Relaxed surfaces of Ti19N20 (Cmmm)

Miller indices refer to the conventional cell with roughly a = 6.0 Å, b = 6.0 Å, c = 42.1 Å. A slab's termination, or an adsorbate's site, needn't be the most stable one. Unless it was free, the lattice is the bulk crystal's, which may come from another functional.

A (111) slab (120 N and 114 Ti atoms), relaxed in r2SCAN:
234
Lattice="4.2188 0 0 0.0104 42.3495 0 0 0 29.0273" pbc="T T F"
N 3.313 23.907 7.453
Ti 1.21 24.014 7.608
N 1.194 25.951 7.591
Ti 3.303 25.938 7.785
N 3.284 28.048 7.781
Ti 1.174 28.002 7.958
N 1.157 30.12 7.984
Ti 3.266 30.099 8.151
N 3.249 32.208 8.176
Ti 1.14 32.209 8.356
N 1.123 34.3 8.379
Ti 3.232 34.281 8.56
N 3.216 36.389 8.585
Ti 1.107 36.36 8.761
N 1.091 38.478 8.788
Ti 3.2 38.462 8.963
N 3.185 40.569 8.991
N 1.05 0.312 9.192
Ti 1.076 40.559 9.168
Ti 3.159 0.294 9.37
N 3.144 2.408 9.395
Ti 3.333 23.481 9.545
N 1.238 23.62 9.503
Ti 1.034 2.382 9.571
N 1.019 4.502 9.602
N 3.924 21.502 9.648
N 3.303 25.694 9.739
Ti 3.128 4.483 9.775
N 3.114 6.591 9.803
Ti 1.195 25.715 9.759
N 1.175 27.815 9.925
Ti 1.004 6.586 9.981
N 0.989 8.69 10.005
Ti 3.285 27.832 9.967
N 0.371 20.681 10.101
N 3.265 29.901 10.124
Ti 3.099 8.672 10.185
N 3.084 10.789 10.221
Ti 1.155 29.91 10.164
N 1.139 31.998 10.326
Ti 0.975 10.753 10.393
N 0.961 12.879 10.442
Ti 3.248 31.967 10.359
N 3.232 34.083 10.527
Ti 3.069 12.864 10.608
Ti 1.123 34.075 10.563
N 3.058 14.963 10.655
N 1.107 36.171 10.73
Ti 0.946 14.964 10.832
Ti 3.216 36.187 10.771
N 0.936 17.086 10.905
N 3.2 38.27 10.935
Ti 1.091 38.261 10.972
Ti 3.044 17.055 11.101
N 1.075 40.363 11.137
Ti 3.185 40.346 11.172
N 3.159 0.1 11.339
Ti 0.952 19.045 11.261
N 2.99 19.052 11.299
Ti 1.05 0.107 11.378
N 1.034 2.194 11.542
Ti 3.143 2.198 11.58
N 3.306 23.339 11.632
Ti 1.204 23.472 11.607
N 3.128 4.293 11.745
Ti 1.019 4.275 11.779
N 1.189 25.447 11.845
Ti 3.295 25.477 11.815
N 1.004 6.38 11.947
Ti 3.113 6.38 11.986
Ti 1.171 27.55 11.998
N 3.282 27.583 12.057
Ti 0.989 8.478 12.194
N 3.098 8.475 12.153
Ti 3.264 29.689 12.205
N 1.155 29.665 12.256
N 0.973 10.578 12.362
Ti 3.083 10.563 12.401
Ti 1.138 31.79 12.415
N 3.247 31.775 12.466
Ti 0.96 12.675 12.611
N 3.069 12.655 12.573
Ti 3.231 33.872 12.617
N 1.122 33.873 12.673
Ti 3.06 14.732 12.836
N 0.949 14.757 12.797
Ti 1.106 35.968 12.819
N 3.215 35.96 12.876
N 3.05 16.882 13.04
Ti 3.2 38.06 13.023
Ti 0.939 16.833 13.087
N 1.091 38.055 13.079
N 0.962 18.914 13.216
Ti 1.075 40.154 13.228
Ti 3.08 19.227 13.324
N 3.185 40.148 13.282
Ti 3.169 42.246 13.427
N 1.06 42.239 13.485
Ti 1.034 1.986 13.629
N 3.143 1.985 13.686
Ti 3.304 23.004 13.654
N 1.213 23.204 13.667
Ti 3.128 4.083 13.835
N 1.018 4.079 13.888
N 3.295 25.229 13.877
Ti 1.003 6.182 14.037
N 3.764 21.028 14.05
Ti 1.185 25.259 13.953
N 3.113 6.17 14.093
N 1.168 27.37 14.096
Ti 3.097 8.269 14.239
Ti 3.28 27.377 14.162
N 0.988 8.265 14.3
N 3.261 29.483 14.314
Ti 1.152 29.463 14.363
Ti 0.973 10.358 14.453
N 3.083 10.36 14.505
N 1.136 31.569 14.522
Ti 3.245 31.571 14.574
N 0.958 12.446 14.713
Ti 3.067 12.466 14.664
N 3.231 33.664 14.727
Ti 1.121 33.661 14.788
Ti 0.939 14.552 14.866
N 3.051 14.559 14.931
N 1.106 35.759 14.934
N 0.455 20.901 14.977
Ti 3.216 35.748 14.99
Ti 3.033 16.671 15.075
N 3.2 37.85 15.139
N 0.923 16.7 15.15
Ti 1.091 37.846 15.192
N 1.076 39.945 15.341
N 3.006 18.725 15.36
Ti 0.914 18.925 15.373
Ti 3.185 39.943 15.398
N 3.169 42.039 15.542
Ti 1.06 42.032 15.6
N 1.034 1.781 15.745
Ti 1.139 22.703 15.703
Ti 3.143 1.776 15.799
N 3.257 23.015 15.811
N 3.128 3.874 15.949
Ti 3.28 25.096 15.94
Ti 1.019 3.869 16.004
N 1.169 25.047 15.988
N 1.003 5.969 16.151
Ti 3.113 5.961 16.209
Ti 1.159 27.197 16.191
N 3.27 27.172 16.231
Ti 0.987 8.057 16.41
N 3.097 8.056 16.354
Ti 3.259 29.254 16.416
N 1.15 29.274 16.454
Ti 3.081 10.139 16.612
N 0.971 10.154 16.561
Ti 1.136 31.366 16.627
N 3.245 31.351 16.665
Ti 0.955 12.24 16.822
N 3.064 12.264 16.772
Ti 3.23 33.452 16.833
N 1.121 33.455 16.874
N 0.937 14.346 16.971
Ti 3.047 14.379 17.029
Ti 1.106 35.549 17.042
N 3.215 35.549 17.08
Ti 0.923 16.453 17.212
N 3.03 16.482 17.182
Ti 3.2 37.654 17.249
N 1.09 37.636 17.283
Ti 3.015 18.457 17.42
N 0.912 18.59 17.396
Ti 1.075 39.731 17.447
N 3.185 39.736 17.485
Ti 3.169 41.823 17.649
N 1.229 22.877 17.728
N 1.06 41.829 17.688
Ti 3.266 22.885 17.766
Ti 1.034 1.583 17.855
N 3.143 1.566 17.89
Ti 1.174 24.875 17.926
N 1.019 3.659 18.092
Ti 3.128 3.668 18.056
N 3.283 24.843 18.122
Ti 3.272 26.966 18.195
Ti 1.002 5.742 18.256
N 3.112 5.758 18.297
N 1.161 26.966 18.372
Ti 1.149 29.065 18.42
N 0.987 7.846 18.5
Ti 3.096 7.854 18.464
N 3.258 29.05 18.585
Ti 3.244 31.177 18.635
N 3.08 9.931 18.701
Ti 0.971 9.962 18.668
N 1.135 31.14 18.807
Ti 1.12 33.257 18.842
N 0.954 12.029 18.904
Ti 3.064 12.019 18.863
N 3.848 21.248 18.926
N 3.23 33.24 19.022
Ti 3.215 35.343 19.046
Ti 0.934 14.097 19.06
N 3.044 14.114 19.102
N 1.105 35.338 19.224
N 0.915 16.236 19.289
Ti 3.024 16.214 19.268
Ti 1.09 37.446 19.252
N 0.295 20.427 19.379
N 3.2 37.427 19.426
N 2.98 18.31 19.525
Ti 0.886 18.448 19.482
Ti 3.185 39.547 19.457
N 1.075 39.521 19.633
Ti 1.059 41.635 19.657
N 3.169 41.617 19.835
Ti 3.143 1.37 19.859
N 1.034 1.36 20.037
Ti 1.019 3.467 20.064
N 3.127 3.451 20.239
Ti 3.112 5.569 20.267
N 1.003 5.54 20.442
Ti 0.986 7.648 20.467
N 3.096 7.629 20.648
Ti 3.079 9.72 20.671
N 0.97 9.722 20.851
Ti 0.953 11.83 20.877
N 3.061 11.809 21.043
Ti 3.045 13.927 21.069
N 0.935 13.881 21.247
Ti 0.915 15.991 21.243
N 3.025 15.978 21.437
Ti 3.008 17.916 21.42
N 0.906 18.022 21.574

A (001) slab (40 N and 38 Ti atoms), relaxed in r2SCAN with the first 60 atoms held:
78
Lattice="4.2188 0 0 -0.0104 4.2188 0 0 0 54.9403" pbc="T T F"
Ti 1.047 1.05 13.595
N 3.161 1.055 13.59
N 1.047 3.164 13.59
Ti 3.161 3.169 13.595
N 1.053 1.055 15.712
Ti 3.162 1.054 15.7
Ti 1.047 3.164 15.7
N 3.156 3.163 15.712
Ti 1.053 1.056 17.835
N 3.162 1.054 17.823
N 1.047 3.164 17.823
Ti 3.155 3.163 17.835
N 1.052 1.055 19.948
Ti 3.162 1.055 19.941
Ti 1.047 3.164 19.941
N 3.156 3.164 19.948
Ti 1.052 1.054 22.059
N 3.161 1.055 22.066
N 1.047 3.164 22.066
Ti 3.157 3.165 22.059
N 1.052 1.055 24.179
Ti 3.161 1.055 24.189
Ti 1.047 3.164 24.189
N 3.156 3.164 24.179
Ti 1.052 1.055 26.299
N 3.162 1.055 26.303
N 1.047 3.164 26.303
Ti 3.156 3.164 26.299
N 1.052 1.055 28.419
Ti 3.162 1.054 28.419
Ti 1.046 3.164 28.419
N 3.156 3.164 28.419
Ti 1.052 1.055 30.539
N 3.162 1.055 30.536
N 1.047 3.164 30.536
Ti 3.156 3.164 30.539
Ti 3.161 1.055 32.649
Ti 1.047 3.164 32.649
N 1.052 1.055 32.66
N 3.156 3.164 32.66
Ti 1.052 1.054 34.78
N 3.161 1.055 34.772
N 1.047 3.164 34.772
Ti 3.157 3.165 34.78
N 1.052 1.055 36.891
Ti 3.162 1.055 36.897
Ti 1.047 3.164 36.897
N 3.156 3.164 36.891
Ti 1.053 1.056 39.004
N 3.162 1.054 39.016
N 1.047 3.164 39.016
Ti 3.155 3.163 39.004
N 1.053 1.055 41.127
Ti 3.162 1.054 41.139
Ti 1.047 3.164 41.139
N 3.156 3.163 41.127
Ti 1.047 1.05 43.244
N 3.161 1.055 43.249
N 1.047 3.164 43.249
Ti 3.161 3.169 43.244
N 0.387 0.388 6.189
N 3.822 3.831 6.189
N 3.161 1.055 9.315
N 1.047 3.164 9.315
Ti 1.052 1.055 9.472
Ti 3.156 3.164 9.472
N 1.052 1.055 11.464
Ti 3.161 1.055 11.491
Ti 1.047 3.164 11.491
N 3.156 3.164 11.464
Ti 3.161 1.055 45.346
Ti 1.047 3.164 45.346
N 1.052 1.054 45.374
N 3.157 3.164 45.374
Ti 1.052 1.055 47.364
Ti 3.156 3.164 47.364
N 3.161 1.055 47.531
N 1.047 3.164 47.531

A (110) slab (120 N and 114 Ti atoms), relaxed in r2SCAN:
234
Lattice="4.2188 0 0 0 42.1388 0 0 0 26.4525" pbc="T T F"
N 1.111 21.069 7.757
N 1.051 0 7.886
N 3.16 2.11 7.886
N 1.051 4.223 7.887
N 3.161 6.331 7.886
N 1.053 8.441 7.887
N 3.165 10.551 7.892
N 1.06 12.663 7.895
N 3.174 14.77 7.914
N 3.174 27.368 7.914
N 1.06 29.475 7.895
N 3.165 31.588 7.892
N 1.053 33.697 7.887
N 3.161 35.808 7.886
N 1.051 37.916 7.887
N 3.16 40.029 7.886
N 1.071 16.874 7.966
N 1.071 25.265 7.966
Ti 3.16 0 8.061
Ti 1.051 2.11 8.061
Ti 3.16 4.217 8.062
Ti 1.051 6.333 8.061
Ti 3.163 8.452 8.06
Ti 1.056 10.556 8.066
Ti 3.169 12.653 8.069
Ti 1.064 14.776 8.073
Ti 3.179 16.974 8.108
N 3.189 18.904 8.128
Ti 1.081 19.296 8.122
Ti 1.081 22.843 8.122
N 3.189 23.235 8.128
Ti 3.179 25.165 8.108
Ti 1.064 27.363 8.073
Ti 3.169 29.486 8.069
Ti 1.056 31.583 8.066
Ti 3.163 33.687 8.06
Ti 1.051 35.806 8.061
Ti 3.16 37.922 8.062
Ti 1.051 40.028 8.061
N 3.16 0 10.039
N 1.05 2.111 10.039
N 3.16 4.225 10.039
N 1.051 6.328 10.039
N 3.162 8.444 10.04
N 1.053 10.563 10.041
N 3.166 12.656 10.043
N 1.062 14.787 10.047
N 1.062 27.352 10.047
N 3.166 29.483 10.043
N 1.053 31.576 10.041
N 3.162 33.695 10.04
N 1.051 35.811 10.039
N 3.16 37.913 10.039
N 1.05 40.028 10.039
Ti 1.05 0 10.077
Ti 3.159 2.11 10.077
Ti 1.051 4.22 10.075
Ti 3.161 6.343 10.073
Ti 1.052 8.437 10.078
Ti 3.162 10.544 10.083
Ti 1.057 12.694 10.079
Ti 3.173 14.774 10.084
Ti 1.07 16.898 10.089
N 3.179 16.935 10.076
N 1.098 18.979 10.072
Ti 3.191 19.186 10.142
Ti 3.191 22.953 10.142
N 1.098 23.16 10.072
Ti 1.07 25.241 10.089
N 3.179 25.204 10.076
Ti 3.173 27.365 10.084
Ti 1.057 29.445 10.079
Ti 3.162 31.595 10.083
Ti 1.052 33.702 10.078
Ti 3.161 35.796 10.073
Ti 1.051 37.919 10.075
Ti 3.159 40.029 10.077
N 3.781 21.069 10.735
N 0.47 21.069 11.642
Ti 3.159 0 12.138
Ti 1.05 2.116 12.138
Ti 3.159 4.216 12.137
Ti 1.05 6.336 12.136
Ti 3.16 8.451 12.138
Ti 1.052 10.552 12.143
Ti 3.161 12.682 12.139
Ti 1.048 14.78 12.137
Ti 1.048 27.359 12.137
Ti 3.161 29.457 12.139
Ti 1.052 31.586 12.143
Ti 3.16 33.688 12.138
Ti 1.05 35.803 12.136
Ti 3.159 37.922 12.137
Ti 1.05 40.023 12.138
N 1.05 0 12.192
N 3.159 2.108 12.193
N 1.05 4.225 12.192
N 3.159 6.333 12.192
N 1.051 8.445 12.193
N 3.161 10.562 12.194
N 1.052 12.665 12.195
N 3.162 14.787 12.195
N 1.048 16.94 12.186
Ti 3.155 16.902 12.177
N 3.127 18.963 12.219
Ti 1.046 19.149 12.189
Ti 1.046 22.989 12.189
N 3.127 23.176 12.219
N 1.048 25.198 12.186
Ti 3.155 25.237 12.177
N 3.162 27.352 12.195
N 1.052 29.474 12.195
N 3.161 31.577 12.194
N 1.051 33.694 12.193
N 3.159 35.806 12.192
N 1.05 37.914 12.192
N 3.159 40.031 12.193
N 1.082 18.963 14.233
N 1.082 23.176 14.233
Ti 1.049 0 14.314
N 3.158 0 14.26
N 1.049 2.108 14.26
Ti 3.158 2.116 14.315
Ti 1.049 4.216 14.316
N 3.159 4.225 14.26
N 1.049 6.333 14.261
Ti 3.159 6.336 14.316
N 3.158 8.445 14.26
Ti 1.049 8.451 14.314
N 1.048 10.562 14.259
Ti 3.157 10.552 14.309
Ti 1.047 12.682 14.314
N 3.156 12.665 14.258
N 1.047 14.787 14.258
Ti 3.16 14.78 14.316
Ti 1.054 16.902 14.275
N 3.16 16.94 14.267
Ti 3.163 19.149 14.264
Ti 3.163 22.989 14.264
Ti 1.054 25.237 14.275
N 3.16 25.198 14.267
N 1.047 27.352 14.258
Ti 3.16 27.359 14.316
Ti 1.047 29.457 14.314
N 3.156 29.474 14.258
N 1.048 31.577 14.259
Ti 3.157 31.586 14.309
Ti 1.049 33.688 14.314
N 3.158 33.694 14.26
N 1.049 35.806 14.261
Ti 3.159 35.803 14.316
Ti 1.049 37.922 14.316
N 3.159 37.914 14.26
N 1.049 40.031 14.26
Ti 3.158 40.023 14.315
N 3.739 21.069 14.81
N 0.427 21.069 15.718
Ti 1.017 19.186 16.311
Ti 1.017 22.953 16.311
N 1.049 0 16.413
Ti 3.158 0 16.376
Ti 1.049 2.11 16.376
N 3.158 2.111 16.414
N 1.048 4.225 16.414
Ti 3.157 4.22 16.377
Ti 1.048 6.343 16.379
N 3.157 6.328 16.413
N 1.047 8.444 16.413
Ti 3.156 8.437 16.374
Ti 1.046 10.544 16.37
N 3.155 10.563 16.412
N 1.043 12.656 16.41
Ti 3.152 12.694 16.374
Ti 1.035 14.774 16.369
N 3.147 14.787 16.405
N 1.029 16.935 16.377
Ti 3.138 16.898 16.364
N 3.11 18.979 16.381
N 3.11 23.16 16.381
N 1.029 25.204 16.377
Ti 3.138 25.241 16.364
Ti 1.035 27.365 16.369
N 3.147 27.352 16.405
Ti 3.152 29.445 16.374
N 1.043 29.483 16.41
Ti 1.046 31.595 16.37
N 3.155 31.576 16.412
N 1.047 33.695 16.413
Ti 3.156 33.702 16.374
Ti 1.048 35.796 16.379
N 3.157 35.811 16.413
N 1.048 37.913 16.414
Ti 3.157 37.919 16.377
Ti 1.049 40.029 16.376
N 3.158 40.028 16.414
Ti 1.03 16.974 18.345
N 1.02 18.904 18.325
Ti 3.128 19.296 18.33
Ti 3.128 22.843 18.33
N 1.02 23.235 18.325
Ti 1.03 25.165 18.345
Ti 1.048 0 18.392
Ti 3.157 2.11 18.391
Ti 1.048 4.217 18.39
Ti 3.157 6.333 18.392
Ti 1.046 8.452 18.392
Ti 3.152 10.556 18.387
Ti 1.039 12.653 18.384
Ti 3.144 14.776 18.38
Ti 3.144 27.363 18.38
Ti 1.039 29.486 18.384
Ti 3.152 31.583 18.387
Ti 1.046 33.687 18.392
Ti 3.157 35.806 18.392
Ti 1.048 37.922 18.39
Ti 3.157 40.028 18.391
N 1.034 14.77 18.539
N 3.137 16.874 18.487
N 3.137 25.265 18.487
N 1.034 27.368 18.539
N 3.158 0 18.567
N 1.048 2.11 18.567
N 3.157 4.223 18.566
N 1.047 6.331 18.567
N 3.155 8.441 18.565
N 1.043 10.551 18.56
N 3.149 12.663 18.557
N 3.149 29.475 18.557
N 1.043 31.588 18.56
N 3.155 33.697 18.565
N 1.047 35.808 18.567
N 3.157 37.916 18.566
N 1.048 40.029 18.567
N 3.097 21.069 18.696

A (110) slab (120 N and 114 Ti atoms), relaxed in r2SCAN:
234
Lattice="4.2188 0 0 0 42.1388 0 0 0 25.3249" pbc="T T F"
N 3.156 0 7.32
N 1.046 2.11 7.321
N 3.156 4.22 7.322
N 1.047 6.329 7.321
N 3.159 8.439 7.321
N 1.053 10.546 7.325
N 3.167 12.657 7.333
N 1.063 14.768 7.346
N 1.063 27.371 7.346
N 3.167 29.482 7.333
N 1.053 31.593 7.325
N 3.159 33.7 7.321
N 1.047 35.81 7.321
N 3.156 37.918 7.322
N 1.046 40.029 7.321
N 3.187 16.9 7.406
N 3.187 25.239 7.406
Ti 1.046 0 7.497
Ti 3.155 2.106 7.496
Ti 1.047 4.218 7.497
Ti 3.157 6.333 7.498
Ti 1.049 8.443 7.497
Ti 3.162 10.548 7.499
Ti 1.06 12.655 7.505
Ti 3.178 14.767 7.522
N 1.134 18.857 7.459
N 1.134 23.281 7.459
Ti 3.178 27.372 7.522
Ti 1.06 29.484 7.505
Ti 3.162 31.591 7.499
Ti 1.049 33.696 7.497
Ti 3.157 35.805 7.498
Ti 1.047 37.92 7.497
Ti 3.155 40.033 7.496
Ti 1.072 16.906 7.557
Ti 3.157 19.019 7.621
Ti 3.157 23.12 7.621
Ti 1.072 25.233 7.557
N 3.759 21.069 7.969
N 0.445 21.069 8.88
N 1.045 0 9.475
Ti 3.155 0 9.513
Ti 1.046 2.114 9.512
N 3.155 2.108 9.474
N 1.046 4.222 9.474
Ti 3.155 4.215 9.512
Ti 1.047 6.33 9.51
N 3.156 6.328 9.474
N 1.048 8.439 9.474
Ti 3.158 8.442 9.513
Ti 1.051 10.549 9.518
N 3.16 10.557 9.477
N 1.054 12.652 9.483
Ti 3.164 12.675 9.518
Ti 1.053 14.752 9.528
N 3.166 14.768 9.496
N 1.054 16.914 9.516
Ti 1.036 19.206 9.535
Ti 1.036 22.933 9.535
N 1.054 25.225 9.516
Ti 1.053 27.386 9.528
N 3.166 27.371 9.496
N 1.054 29.487 9.483
Ti 3.164 29.464 9.518
Ti 1.051 31.59 9.518
N 3.16 31.582 9.477
N 1.048 33.7 9.474
Ti 3.158 33.697 9.513
Ti 1.047 35.809 9.51
N 3.156 35.811 9.474
N 1.046 37.917 9.474
Ti 3.155 37.923 9.512
Ti 1.046 40.025 9.512
N 3.155 40.03 9.474
Ti 3.163 16.867 9.56
N 3.136 18.988 9.551
N 3.136 23.151 9.551
Ti 3.163 25.272 9.56
Ti 1.044 0 11.575
N 3.154 0 11.629
N 1.044 2.108 11.629
Ti 3.154 2.111 11.574
Ti 1.045 4.218 11.573
N 3.155 4.221 11.628
N 1.045 6.331 11.628
Ti 3.155 6.332 11.573
Ti 1.046 8.444 11.575
N 3.155 8.439 11.63
Ti 3.155 10.544 11.578
N 1.045 10.551 11.63
Ti 1.047 12.666 11.575
N 3.156 12.662 11.629
N 1.048 14.78 11.634
Ti 3.162 14.785 11.586
Ti 1.058 16.914 11.6
N 3.165 16.941 11.643
N 1.084 18.971 11.585
Ti 3.167 19.124 11.629
Ti 3.167 23.014 11.629
N 1.084 23.168 11.585
Ti 1.058 25.225 11.6
N 3.165 25.198 11.643
N 1.048 27.359 11.634
Ti 3.162 27.354 11.586
Ti 1.047 29.473 11.575
N 3.156 29.476 11.629
N 1.045 31.587 11.63
Ti 3.155 31.594 11.578
Ti 1.046 33.695 11.575
N 3.155 33.7 11.63
N 1.045 35.808 11.628
Ti 3.155 35.807 11.573
Ti 1.045 37.921 11.573
N 3.155 37.918 11.628
N 1.044 40.031 11.629
Ti 3.154 40.028 11.574
N 3.76 21.069 12.215
N 0.438 21.069 13.11
N 1.044 0 13.696
N 3.154 2.108 13.696
N 1.043 4.221 13.697
N 3.153 6.331 13.697
N 1.043 8.439 13.695
Ti 3.152 8.444 13.75
Ti 1.043 10.544 13.747
N 3.153 10.551 13.695
N 1.041 12.662 13.696
Ti 3.151 12.666 13.75
Ti 1.036 14.785 13.739
N 3.15 14.78 13.691
N 1.033 16.941 13.682
Ti 3.139 16.914 13.725
N 3.114 18.971 13.74
Ti 1.031 19.124 13.696
Ti 1.031 23.014 13.696
N 3.114 23.168 13.74
N 1.033 25.198 13.682
Ti 3.139 25.225 13.725
Ti 1.036 27.354 13.739
N 3.15 27.359 13.691
N 1.041 29.476 13.696
Ti 3.151 29.473 13.75
Ti 1.043 31.594 13.747
N 3.153 31.587 13.695
N 1.043 33.7 13.695
Ti 3.152 33.695 13.75
N 3.153 35.808 13.697
N 1.043 37.918 13.697
N 3.154 40.031 13.696
Ti 3.154 0 13.75
Ti 1.044 2.111 13.751
Ti 3.153 4.218 13.752
Ti 1.043 6.332 13.752
Ti 1.043 35.807 13.752
Ti 3.153 37.921 13.752
Ti 1.044 40.028 13.751
Ti 1.043 0 15.812
Ti 3.152 2.114 15.813
Ti 1.043 4.215 15.813
Ti 3.151 6.33 15.814
Ti 1.04 8.442 15.812
Ti 3.146 10.549 15.807
N 1.038 10.557 15.848
Ti 1.034 12.675 15.807
N 3.144 12.652 15.842
N 1.032 14.768 15.829
Ti 3.144 14.752 15.797
Ti 1.035 16.867 15.765
N 3.144 16.914 15.808
N 1.062 18.988 15.774
Ti 3.162 19.206 15.79
Ti 3.162 22.933 15.79
N 1.062 23.151 15.774
N 3.144 25.225 15.808
Ti 1.035 25.272 15.765
N 1.032 27.371 15.829
Ti 3.144 27.386 15.797
Ti 1.034 29.464 15.807
N 3.144 29.487 15.842
N 1.038 31.582 15.848
Ti 3.146 31.59 15.807
Ti 1.04 33.697 15.812
Ti 3.151 35.809 15.814
Ti 1.043 37.923 15.813
Ti 3.152 40.025 15.813
N 3.153 0 15.85
N 1.043 2.108 15.851
N 3.152 4.222 15.851
N 1.042 6.328 15.851
N 3.15 8.439 15.851
N 3.15 33.7 15.851
N 1.042 35.811 15.851
N 3.152 37.917 15.851
N 1.043 40.03 15.851
N 3.753 21.069 16.445
N 0.439 21.069 17.355
Ti 1.041 19.019 17.704
Ti 1.041 23.12 17.704
Ti 3.152 0 17.828
Ti 1.043 2.106 17.828
Ti 3.151 4.218 17.828
Ti 1.041 6.333 17.827
Ti 3.149 8.443 17.828
Ti 1.036 10.548 17.826
Ti 3.138 12.655 17.82
Ti 1.02 14.767 17.803
Ti 3.126 16.906 17.768
Ti 3.126 25.233 17.768
Ti 1.02 27.372 17.803
Ti 3.138 29.484 17.82
Ti 1.036 31.591 17.826
Ti 3.149 33.696 17.828
Ti 1.041 35.805 17.827
Ti 3.151 37.92 17.828
Ti 1.043 40.033 17.828
N 1.011 16.9 17.919
N 3.064 18.857 17.866
N 3.064 23.281 17.866
N 1.011 25.239 17.919
N 1.042 0 18.005
N 3.152 2.11 18.004
N 1.042 4.22 18.003
N 3.15 6.329 18.004
N 1.039 8.439 18.004
N 3.145 10.546 17.999
N 1.031 12.657 17.992
N 3.135 14.768 17.979
N 3.135 27.371 17.979
N 1.031 29.482 17.992
N 3.145 31.593 17.999
N 1.039 33.7 18.004
N 3.15 35.81 18.004
N 1.042 37.918 18.003
N 3.152 40.029 18.004

A (001) slab (80 N and 76 Ti atoms), relaxed in r2SCAN with the first 120 atoms held:
156
Lattice="4.2188 0 0 0.0209 8.4376 0 0 0 56.8388" pbc="T T F"
Ti 3.172 1.05 13.595
N 1.058 1.055 13.59
Ti 1.058 3.169 13.595
N 3.172 3.164 13.59
N 1.068 5.274 13.59
Ti 3.182 5.269 13.595
Ti 1.068 7.388 13.595
N 3.182 7.383 13.59
Ti 1.057 1.054 15.7
N 3.166 1.055 15.712
N 1.063 3.163 15.712
Ti 3.172 3.164 15.7
Ti 1.068 5.273 15.7
N 3.176 5.274 15.712
N 1.074 7.382 15.712
Ti 3.183 7.383 15.7
N 1.057 1.054 17.823
Ti 3.166 1.056 17.835
Ti 1.063 3.163 17.835
N 3.172 3.164 17.823
N 1.068 5.273 17.823
Ti 3.176 5.274 17.835
Ti 1.074 7.382 17.835
N 3.183 7.383 17.823
Ti 1.057 1.055 19.941
N 3.167 1.055 19.948
N 1.063 3.164 19.948
Ti 3.172 3.164 19.941
Ti 1.068 5.273 19.941
N 3.177 5.273 19.948
N 1.073 7.383 19.948
Ti 3.182 7.383 19.941
N 1.058 1.055 22.066
Ti 3.167 1.054 22.059
Ti 1.062 3.165 22.059
N 3.171 3.164 22.066
N 1.068 5.274 22.066
Ti 3.178 5.273 22.059
Ti 1.073 7.383 22.059
N 3.182 7.382 22.066
Ti 1.058 1.055 24.189
N 3.167 1.055 24.179
N 1.063 3.164 24.179
Ti 3.172 3.164 24.189
Ti 1.068 5.274 24.189
N 3.177 5.273 24.179
N 1.073 7.383 24.179
Ti 3.182 7.383 24.189
N 1.057 1.055 26.303
Ti 3.167 1.055 26.299
Ti 1.063 3.164 26.299
N 3.172 3.164 26.303
N 1.068 5.273 26.303
Ti 3.177 5.274 26.299
Ti 1.073 7.383 26.299
N 3.182 7.383 26.303
Ti 1.057 1.054 28.419
N 3.166 1.055 28.419
N 1.063 3.164 28.419
Ti 3.172 3.164 28.419
Ti 1.067 5.273 28.419
N 3.177 5.274 28.419
N 1.073 7.383 28.419
Ti 3.183 7.383 28.419
N 1.057 1.055 30.536
Ti 3.167 1.055 30.539
Ti 1.063 3.164 30.539
N 3.172 3.164 30.536
N 1.068 5.273 30.536
Ti 3.177 5.274 30.539
Ti 1.073 7.383 30.539
N 3.182 7.383 30.536
Ti 1.058 1.055 32.649
Ti 3.172 3.164 32.649
Ti 1.068 5.274 32.649
Ti 3.182 7.383 32.649
N 3.167 1.055 32.66
N 1.063 3.164 32.66
N 3.177 5.273 32.66
N 1.073 7.383 32.66
N 1.058 1.055 34.772
Ti 3.167 1.054 34.78
Ti 1.062 3.165 34.78
N 3.171 3.164 34.772
N 1.068 5.274 34.772
Ti 3.178 5.273 34.78
Ti 1.073 7.383 34.78
N 3.182 7.382 34.772
Ti 1.057 1.055 36.897
N 3.167 1.055 36.891
N 1.063 3.164 36.891
Ti 3.172 3.164 36.897
Ti 1.068 5.273 36.897
N 3.177 5.273 36.891
N 1.073 7.383 36.891
Ti 3.182 7.383 36.897
N 1.057 1.054 39.016
Ti 3.166 1.056 39.004
Ti 1.063 3.163 39.004
N 3.172 3.164 39.016
N 1.068 5.273 39.016
Ti 3.176 5.274 39.004
Ti 1.074 7.382 39.004
N 3.183 7.383 39.016
Ti 1.057 1.054 41.139
N 3.166 1.055 41.127
N 1.063 3.163 41.127
Ti 3.172 3.164 41.139
Ti 1.068 5.273 41.139
N 3.176 5.274 41.127
N 1.074 7.382 41.127
Ti 3.183 7.383 41.139
Ti 3.172 1.05 43.244
N 1.058 1.055 43.249
Ti 1.058 3.169 43.244
N 3.172 3.164 43.249
N 1.068 5.274 43.249
Ti 3.182 5.269 43.244
Ti 1.068 7.388 43.244
N 3.182 7.383 43.249
N 0.383 3.818 6.155
N 3.856 4.62 6.155
N 1.058 1.054 9.308
N 3.172 3.163 9.309
N 1.068 5.275 9.309
N 3.182 7.384 9.308
Ti 3.168 1.054 9.473
Ti 1.063 3.163 9.471
Ti 3.176 5.275 9.471
Ti 1.072 7.384 9.473
Ti 1.057 1.057 11.49
N 3.167 1.054 11.464
N 1.063 3.164 11.464
Ti 3.172 3.166 11.488
Ti 1.068 5.272 11.488
N 3.177 5.274 11.464
N 1.073 7.383 11.464
Ti 3.182 7.381 11.49
Ti 3.172 3.162 45.349
Ti 1.068 5.275 45.349
Ti 1.058 1.053 45.351
N 3.167 1.055 45.375
N 1.062 3.165 45.375
N 3.177 5.273 45.375
N 1.073 7.383 45.375
Ti 3.182 7.384 45.351
Ti 3.166 1.056 47.368
Ti 1.062 3.165 47.366
Ti 3.178 5.273 47.366
Ti 1.074 7.382 47.368
N 1.057 1.056 47.529
N 3.171 3.165 47.531
N 1.068 5.273 47.531
N 3.183 7.382 47.529
N 3.846 0.401 50.684
N 0.394 8.037 50.684
